Relaxed structures from a DFT study of SiH4 adsorbed on GaN(10-10), with one NH2 on each top Ga and one H on each top N

They can include metastable forms and reference structures, such as a clean host or a free molecule. Learned potentials proposed many of the starting structures, and made any amorphous part.

A slab (Ga48H40N60Si), relaxed in r2SCAN+rVV10 with the first 72 atoms held:
149
Lattice="10.8451 0 0 -4.9375 9.0948 0 0 0 31" pbc="T T F"
H 2.153 0.94 5
H 4.947 2.454 5.001
H 7.739 3.969 5
H -0.313 5.485 5.001
H 2.476 7.003 5
H 5.271 8.517 5.001
H 4.32 0.944 5.148
H 7.113 2.458 5.148
H -0.94 3.975 5.149
H 1.854 5.49 5.149
H 4.644 7.007 5.148
H -3.407 8.523 5.148
N 1.445 0.383 5.471
N 4.237 1.899 5.471
N 7.03 3.414 5.471
N -1.023 4.93 5.472
N 1.769 6.446 5.472
N 4.561 7.962 5.471
H 8.385 1.216 6.479
H 0.332 2.733 6.479
H 3.125 4.248 6.479
H 5.918 5.764 6.479
H -2.135 7.279 6.479
H 0.656 8.796 6.479
Ga 1.394 0.711 7.309
Ga 4.186 2.227 7.309
Ga 6.979 3.743 7.309
Ga -1.074 5.258 7.309
Ga 1.718 6.775 7.31
Ga 4.51 8.29 7.309
N 8.537 0.934 7.448
N 0.484 2.45 7.448
N 3.276 3.966 7.448
N 6.068 5.481 7.448
N -1.985 6.997 7.448
N 0.807 8.513 7.448
Ga 6.809 0.778 8.312
N 3.084 0.95 8.274
Ga -1.244 2.294 8.312
N 5.876 2.466 8.274
Ga 1.548 3.81 8.312
N 8.668 3.982 8.274
Ga 4.341 5.326 8.312
N 0.615 5.498 8.275
Ga -3.712 6.841 8.312
N 3.407 7.013 8.274
Ga -0.92 8.357 8.312
N 6.199 8.529 8.274
N 7.122 0.198 10.128
Ga 2.789 1.514 10.105
N -0.93 1.714 10.127
Ga 5.582 3.03 10.106
N 1.862 3.23 10.127
Ga 8.374 4.546 10.106
N 4.654 4.745 10.127
Ga 0.321 6.062 10.106
N -3.399 6.261 10.127
Ga 3.113 7.577 10.106
N -0.607 7.777 10.128
Ga 5.905 9.093 10.105
Ga 5.421 0.001 11.048
N 1.697 0.198 11.031
Ga 8.213 1.517 11.047
N 4.489 1.714 11.031
Ga 0.16 3.033 11.048
N 7.282 3.229 11.032
Ga 2.952 4.549 11.048
N -0.771 4.745 11.031
Ga 5.745 6.064 11.048
N 2.021 6.261 11.031
Ga -2.309 7.58 11.048
N 4.813 7.777 11.031
Ga 1.395 0.759 12.864
N 8.516 0.955 12.876
Ga 4.186 2.275 12.864
N 0.464 2.471 12.877
Ga 6.978 3.791 12.863
N 3.256 3.987 12.877
Ga -1.074 5.306 12.863
N 6.047 5.502 12.877
Ga 1.719 6.823 12.863
N -2.005 7.018 12.877
Ga 4.51 8.339 12.863
N 0.787 8.534 12.877
Ga 6.816 0.757 13.798
N 3.096 0.956 13.787
Ga 9.608 2.272 13.798
N 5.888 2.472 13.786
Ga 1.556 3.787 13.799
N 8.68 3.986 13.782
Ga 4.348 5.304 13.8
N 0.629 5.503 13.782
Ga 7.139 6.82 13.799
N 3.421 7.019 13.786
Ga -0.913 8.336 13.799
N -4.633 8.535 13.785
Ga -0.009 0.017 15.604
N 7.113 0.197 15.626
Ga 2.785 1.53 15.607
N 9.905 1.709 15.626
Ga 5.575 3.05 15.605
N 1.854 3.222 15.629
Ga -2.478 4.567 15.6
N 4.644 4.742 15.629
Ga 0.314 6.082 15.6
N 7.434 6.259 15.627
Ga 3.106 7.599 15.604
N -0.615 7.776 15.627
N 1.717 0.168 16.485
N 4.51 1.689 16.488
N 7.302 3.209 16.482
N -0.751 4.721 16.469
N 2.041 6.237 16.48
N 4.831 7.755 16.485
Ga 8.218 1.481 16.589
Ga 0.164 2.999 16.581
Ga 2.957 4.51 16.589
Ga 5.748 6.028 16.59
Ga -2.298 7.535 16.592
Ga 0.491 9.058 16.589
H 1.538 0.529 17.427
H 4.328 2.059 17.427
H 7.126 3.578 17.422
H -0.938 5.102 17.405
H 1.867 6.604 17.421
H 4.656 8.122 17.426
N 8.522 0.841 18.337
N 0.434 2.378 18.347
N 3.261 3.862 18.334
N 6.058 5.389 18.338
N -1.964 6.807 18.3
N 0.819 8.406 18.331
H 7.819 0.143 18.579
H -0.305 1.716 18.582
H 2.537 3.194 18.595
H 5.353 4.699 18.593
H -2.719 6.182 18.579
H 0.142 7.687 18.575
H 0.384 3.117 19.041
H 5.693 0.016 19.058
H 8.468 1.554 19.057
H 3.257 4.578 19.053
H 6.029 6.106 19.055
H -1.842 7.474 19.052
H 2.907 0.797 19.382
H -4.223 8.893 19.76
Si 1.867 0.482 20.392
H 1.44 1.703 21.112
H -2.463 8.637 21.375

A slab (Ga48H40N60Si), relaxed in r2SCAN+rVV10 with the first 72 atoms held:
149
Lattice="10.8451 0 0 -4.9375 9.0948 0 0 0 31" pbc="T T F"
H 2.153 0.94 5
H 4.947 2.454 5.001
H 7.739 3.969 5
H -0.313 5.485 5.001
H 2.476 7.003 5
H 5.271 8.517 5.001
H 4.32 0.944 5.148
H 7.113 2.458 5.148
H -0.94 3.975 5.149
H 1.854 5.49 5.149
H 4.644 7.007 5.148
H -3.407 8.523 5.148
N 1.445 0.383 5.471
N 4.237 1.899 5.471
N 7.03 3.414 5.471
N -1.023 4.93 5.472
N 1.769 6.446 5.472
N 4.561 7.962 5.471
H 8.385 1.216 6.479
H 0.332 2.733 6.479
H 3.125 4.248 6.479
H 5.918 5.764 6.479
H -2.135 7.279 6.479
H 0.656 8.796 6.479
Ga 1.394 0.711 7.309
Ga 4.186 2.227 7.309
Ga 6.979 3.743 7.309
Ga -1.074 5.258 7.309
Ga 1.718 6.775 7.31
Ga 4.51 8.29 7.309
N 8.537 0.934 7.448
N 0.484 2.45 7.448
N 3.276 3.966 7.448
N 6.068 5.481 7.448
N -1.985 6.997 7.448
N 0.807 8.513 7.448
Ga 6.809 0.778 8.312
N 3.084 0.95 8.274
Ga -1.244 2.294 8.312
N 5.876 2.466 8.274
Ga 1.548 3.81 8.312
N 8.668 3.982 8.274
Ga 4.341 5.326 8.312
N 0.615 5.498 8.275
Ga -3.712 6.841 8.312
N 3.407 7.013 8.274
Ga -0.92 8.357 8.312
N 6.199 8.529 8.274
N 7.122 0.198 10.128
Ga 2.789 1.514 10.105
N -0.93 1.714 10.127
Ga 5.582 3.03 10.106
N 1.862 3.23 10.127
Ga 8.374 4.546 10.106
N 4.654 4.745 10.127
Ga 0.321 6.062 10.106
N -3.399 6.261 10.127
Ga 3.113 7.577 10.106
N -0.607 7.777 10.128
Ga 5.905 9.093 10.105
Ga 5.421 0.001 11.048
N 1.697 0.198 11.031
Ga 8.213 1.517 11.047
N 4.489 1.714 11.031
Ga 0.16 3.033 11.048
N 7.282 3.229 11.032
Ga 2.952 4.549 11.048
N -0.771 4.745 11.031
Ga 5.745 6.064 11.048
N 2.021 6.261 11.031
Ga -2.309 7.58 11.048
N 4.813 7.777 11.031
Ga 1.394 0.759 12.864
N 8.517 0.955 12.876
Ga 4.186 2.275 12.863
N 0.464 2.471 12.877
Ga 6.979 3.79 12.863
N 3.255 3.987 12.877
Ga -1.073 5.307 12.863
N 6.048 5.502 12.877
Ga 1.718 6.823 12.863
N -2.005 7.018 12.876
Ga 4.51 8.339 12.864
N 0.787 8.534 12.876
Ga 6.816 0.756 13.798
N 3.096 0.956 13.786
Ga 9.609 2.271 13.799
N 5.887 2.47 13.782
Ga 1.555 3.788 13.8
N -2.163 3.987 13.783
Ga 4.347 5.304 13.799
N 0.628 5.504 13.785
Ga 7.14 6.82 13.799
N 3.42 7.019 13.785
Ga -0.914 8.336 13.799
N -4.633 8.535 13.787
Ga -0.007 0.014 15.608
N 7.113 0.193 15.626
Ga 2.783 1.534 15.605
N 9.907 1.707 15.629
Ga 5.575 3.051 15.6
N 1.851 3.226 15.628
Ga -2.478 4.566 15.6
N 4.642 4.743 15.626
Ga 0.314 6.083 15.603
N 7.437 6.26 15.627
Ga 3.106 7.596 15.604
N -0.617 7.776 15.626
N 1.718 0.174 16.488
N 4.509 1.693 16.482
N 7.302 3.205 16.47
N -0.752 4.722 16.479
N 2.039 6.239 16.484
N 4.833 7.747 16.486
Ga 8.217 1.483 16.582
Ga 0.165 2.995 16.589
Ga 2.956 4.511 16.589
Ga 5.755 6.019 16.592
Ga -2.301 7.542 16.59
Ga 0.489 9.06 16.589
H 1.537 0.543 17.428
H 4.334 2.062 17.422
H 7.114 3.586 17.405
H -0.926 5.089 17.421
H 1.864 6.606 17.426
H 4.653 8.108 17.427
N 8.49 0.861 18.346
N 0.468 2.349 18.335
N 3.265 3.871 18.337
N 6.087 5.291 18.301
N -1.974 6.888 18.331
N 0.793 8.418 18.336
H 7.755 0.194 18.581
H -0.256 1.682 18.595
H 2.56 3.183 18.592
H 5.334 4.663 18.576
H -2.653 6.172 18.576
H 0.09 7.721 18.578
H 8.435 1.599 19.041
H 5.68 0.036 19.057
H 0.463 3.067 19.053
H 3.237 4.588 19.055
H 6.201 5.96 19.053
H -2.034 7.593 19.058
H 6.061 8.395 19.339
H 3.881 7.42 19.835
Si 5.059 8.121 20.398
H 9.602 0.274 21.09
H 5.702 7.214 21.389

A slab (Ga48H40N60Si), relaxed in r2SCAN+rVV10 with the first 72 atoms held:
149
Lattice="10.8451 0 0 -4.9375 9.0948 0 0 0 31" pbc="T T F"
H 2.153 0.94 5
H 4.947 2.454 5.001
H 7.739 3.969 5
H -0.313 5.485 5.001
H 2.476 7.003 5
H 5.271 8.517 5.001
H 4.32 0.944 5.148
H 7.113 2.458 5.148
H -0.94 3.975 5.149
H 1.854 5.49 5.149
H 4.644 7.007 5.148
H -3.407 8.523 5.148
N 1.445 0.383 5.471
N 4.237 1.899 5.471
N 7.03 3.414 5.471
N -1.023 4.93 5.472
N 1.769 6.446 5.472
N 4.561 7.962 5.471
H 8.385 1.216 6.479
H 0.332 2.733 6.479
H 3.125 4.248 6.479
H 5.918 5.764 6.479
H -2.135 7.279 6.479
H 0.656 8.796 6.479
Ga 1.394 0.711 7.309
Ga 4.186 2.227 7.309
Ga 6.979 3.743 7.309
Ga -1.074 5.258 7.309
Ga 1.718 6.775 7.31
Ga 4.51 8.29 7.309
N 8.537 0.934 7.448
N 0.484 2.45 7.448
N 3.276 3.966 7.448
N 6.068 5.481 7.448
N -1.985 6.997 7.448
N 0.807 8.513 7.448
Ga 6.809 0.778 8.312
N 3.084 0.95 8.274
Ga -1.244 2.294 8.312
N 5.876 2.466 8.274
Ga 1.548 3.81 8.312
N 8.668 3.982 8.274
Ga 4.341 5.326 8.312
N 0.615 5.498 8.275
Ga -3.712 6.841 8.312
N 3.407 7.013 8.274
Ga -0.92 8.357 8.312
N 6.199 8.529 8.274
N 7.122 0.198 10.128
Ga 2.789 1.514 10.105
N -0.93 1.714 10.127
Ga 5.582 3.03 10.106
N 1.862 3.23 10.127
Ga 8.374 4.546 10.106
N 4.654 4.745 10.127
Ga 0.321 6.062 10.106
N -3.399 6.261 10.127
Ga 3.113 7.577 10.106
N -0.607 7.777 10.128
Ga 5.905 9.093 10.105
Ga 5.421 0.001 11.048
N 1.697 0.198 11.031
Ga 8.213 1.517 11.047
N 4.489 1.714 11.031
Ga 0.16 3.033 11.048
N 7.282 3.229 11.032
Ga 2.952 4.549 11.048
N -0.771 4.745 11.031
Ga 5.745 6.064 11.048
N 2.021 6.261 11.031
Ga -2.309 7.58 11.048
N 4.813 7.777 11.031
Ga 1.394 0.759 12.863
N 8.517 0.955 12.877
Ga 4.187 2.275 12.863
N 0.463 2.471 12.877
Ga 6.98 3.791 12.863
N 3.256 3.986 12.877
Ga -1.074 5.307 12.863
N 6.048 5.502 12.877
Ga 1.718 6.823 12.864
N -2.006 7.018 12.876
Ga 4.51 8.338 12.864
N 0.787 8.534 12.877
Ga 6.817 0.755 13.799
N 3.095 0.955 13.782
Ga 9.608 2.272 13.8
N 5.89 2.471 13.783
Ga 1.555 3.788 13.799
N -2.164 3.988 13.786
Ga 4.348 5.304 13.799
N 0.627 5.503 13.785
Ga 7.139 6.82 13.799
N 3.42 7.019 13.787
Ga -0.914 8.335 13.798
N -4.634 8.535 13.786
Ga -0.009 0.018 15.605
N 7.115 0.191 15.629
Ga 2.783 1.535 15.599
N 9.904 1.71 15.628
Ga 5.575 3.05 15.6
N 1.85 3.227 15.626
Ga -2.478 4.567 15.604
N 4.646 4.744 15.627
Ga 0.315 6.08 15.604
N 7.436 6.26 15.626
Ga 3.109 7.593 15.608
N -0.616 7.772 15.626
N 1.717 0.177 16.482
N 4.51 1.689 16.47
N 7.301 3.206 16.48
N -0.753 4.723 16.485
N 2.041 6.231 16.486
N 4.834 7.753 16.488
Ga 8.218 1.479 16.589
Ga 0.165 2.996 16.59
Ga 2.963 4.503 16.591
Ga 5.752 6.026 16.59
Ga -2.303 7.545 16.589
Ga 0.487 9.062 16.581
H 1.542 0.546 17.422
H 4.322 2.07 17.405
H 7.127 3.572 17.421
H -0.928 5.09 17.426
H 1.861 6.592 17.427
H 4.652 8.122 17.428
N 8.521 0.832 18.335
N 0.473 2.355 18.337
N 3.296 3.775 18.3
N 6.079 5.373 18.331
N -1.999 6.903 18.337
N 0.76 8.44 18.346
H 7.798 0.164 18.595
H -0.232 1.667 18.592
H 2.542 3.147 18.577
H 5.401 4.656 18.576
H -2.702 6.206 18.579
H 0.023 7.775 18.581
H 5.645 0.083 19.041
H 8.517 1.549 19.053
H 0.445 3.072 19.055
H 3.413 4.443 19.052
H 6.019 6.078 19.058
H -2.051 7.616 19.057
H 3.25 6.867 19.365
H 1.063 5.88 19.802
Si 2.228 6.574 20.399
H 1.817 7.809 21.104
H 2.852 5.651 21.388

A slab (Ga48H40N60Si), relaxed in r2SCAN+rVV10 with the first 72 atoms held:
149
Lattice="10.8451 0 0 -4.9375 9.0948 0 0 0 31" pbc="T T F"
H 2.153 0.94 5
H 4.947 2.454 5.001
H 7.739 3.969 5
H -0.313 5.485 5.001
H 2.476 7.003 5
H 5.271 8.517 5.001
H 4.32 0.944 5.148
H 7.113 2.458 5.148
H -0.94 3.975 5.149
H 1.854 5.49 5.149
H 4.644 7.007 5.148
H -3.407 8.523 5.148
N 1.445 0.383 5.471
N 4.237 1.899 5.471
N 7.03 3.414 5.471
N -1.023 4.93 5.472
N 1.769 6.446 5.472
N 4.561 7.962 5.471
H 8.385 1.216 6.479
H 0.332 2.733 6.479
H 3.125 4.248 6.479
H 5.918 5.764 6.479
H -2.135 7.279 6.479
H 0.656 8.796 6.479
Ga 1.394 0.711 7.309
Ga 4.186 2.227 7.309
Ga 6.979 3.743 7.309
Ga -1.074 5.258 7.309
Ga 1.718 6.775 7.31
Ga 4.51 8.29 7.309
N 8.537 0.934 7.448
N 0.484 2.45 7.448
N 3.276 3.966 7.448
N 6.068 5.481 7.448
N -1.985 6.997 7.448
N 0.807 8.513 7.448
Ga 6.809 0.778 8.312
N 3.084 0.95 8.274
Ga -1.244 2.294 8.312
N 5.876 2.466 8.274
Ga 1.548 3.81 8.312
N 8.668 3.982 8.274
Ga 4.341 5.326 8.312
N 0.615 5.498 8.275
Ga -3.712 6.841 8.312
N 3.407 7.013 8.274
Ga -0.92 8.357 8.312
N 6.199 8.529 8.274
N 7.122 0.198 10.128
Ga 2.789 1.514 10.105
N -0.93 1.714 10.127
Ga 5.582 3.03 10.106
N 1.862 3.23 10.127
Ga 8.374 4.546 10.106
N 4.654 4.745 10.127
Ga 0.321 6.062 10.106
N -3.399 6.261 10.127
Ga 3.113 7.577 10.106
N -0.607 7.777 10.128
Ga 5.905 9.093 10.105
Ga 5.421 0.001 11.048
N 1.697 0.198 11.031
Ga 8.213 1.517 11.047
N 4.489 1.714 11.031
Ga 0.16 3.033 11.048
N 7.282 3.229 11.032
Ga 2.952 4.549 11.048
N -0.771 4.745 11.031
Ga 5.745 6.064 11.048
N 2.021 6.261 11.031
Ga -2.309 7.58 11.048
N 4.813 7.777 11.031
Ga 1.395 0.759 12.864
N 8.516 0.955 12.876
Ga 4.186 2.275 12.864
N 0.464 2.47 12.877
Ga 6.978 3.791 12.863
N 3.256 3.986 12.877
Ga -1.074 5.306 12.863
N 6.047 5.502 12.877
Ga 1.719 6.823 12.863
N -2.005 7.018 12.877
Ga 4.51 8.339 12.863
N 0.787 8.534 12.877
Ga 6.816 0.757 13.798
N 3.096 0.956 13.787
Ga 9.608 2.272 13.798
N 5.888 2.471 13.786
Ga 1.556 3.787 13.8
N 8.68 3.986 13.782
Ga 4.348 5.304 13.8
N 0.629 5.503 13.782
Ga 7.139 6.82 13.799
N 3.421 7.019 13.786
Ga -0.913 8.336 13.799
N -4.633 8.535 13.785
Ga -0.009 0.017 15.604
N 7.113 0.197 15.626
Ga 2.785 1.53 15.607
N 9.905 1.709 15.626
Ga 5.575 3.049 15.605
N 1.854 3.223 15.629
Ga -2.478 4.567 15.6
N 4.643 4.742 15.628
Ga 0.314 6.082 15.6
N 7.434 6.259 15.626
Ga 3.107 7.599 15.603
N -0.616 7.776 15.627
N 1.717 0.168 16.486
N 4.511 1.689 16.488
N 7.302 3.209 16.482
N -0.751 4.721 16.47
N 2.04 6.238 16.479
N 4.832 7.755 16.485
Ga 8.218 1.481 16.589
Ga 0.164 2.999 16.582
Ga 2.957 4.511 16.589
Ga 5.749 6.027 16.59
Ga -2.298 7.535 16.592
Ga 0.491 9.057 16.59
H 1.538 0.529 17.427
H 4.329 2.058 17.428
H 7.126 3.578 17.422
H -0.938 5.102 17.405
H 1.866 6.604 17.421
H 4.656 8.122 17.426
N 8.523 0.839 18.337
N 0.437 2.376 18.346
N 3.26 3.865 18.335
N 6.058 5.386 18.337
N -1.966 6.807 18.3
N 0.818 8.403 18.331
H 7.82 0.141 18.578
H -0.3 1.711 18.581
H 2.537 3.197 18.595
H 5.351 4.698 18.592
H -2.719 6.178 18.575
H 0.138 7.688 18.576
H 0.383 3.114 19.042
H 5.696 0.013 19.058
H 8.47 1.552 19.057
H 3.254 4.582 19.053
H 6.031 6.103 19.055
H -1.853 7.475 19.053
H 2.941 0.813 19.347
H -4.178 8.925 19.819
Si 1.932 0.528 20.396
H 1.529 1.769 21.096
H -2.37 8.708 21.384
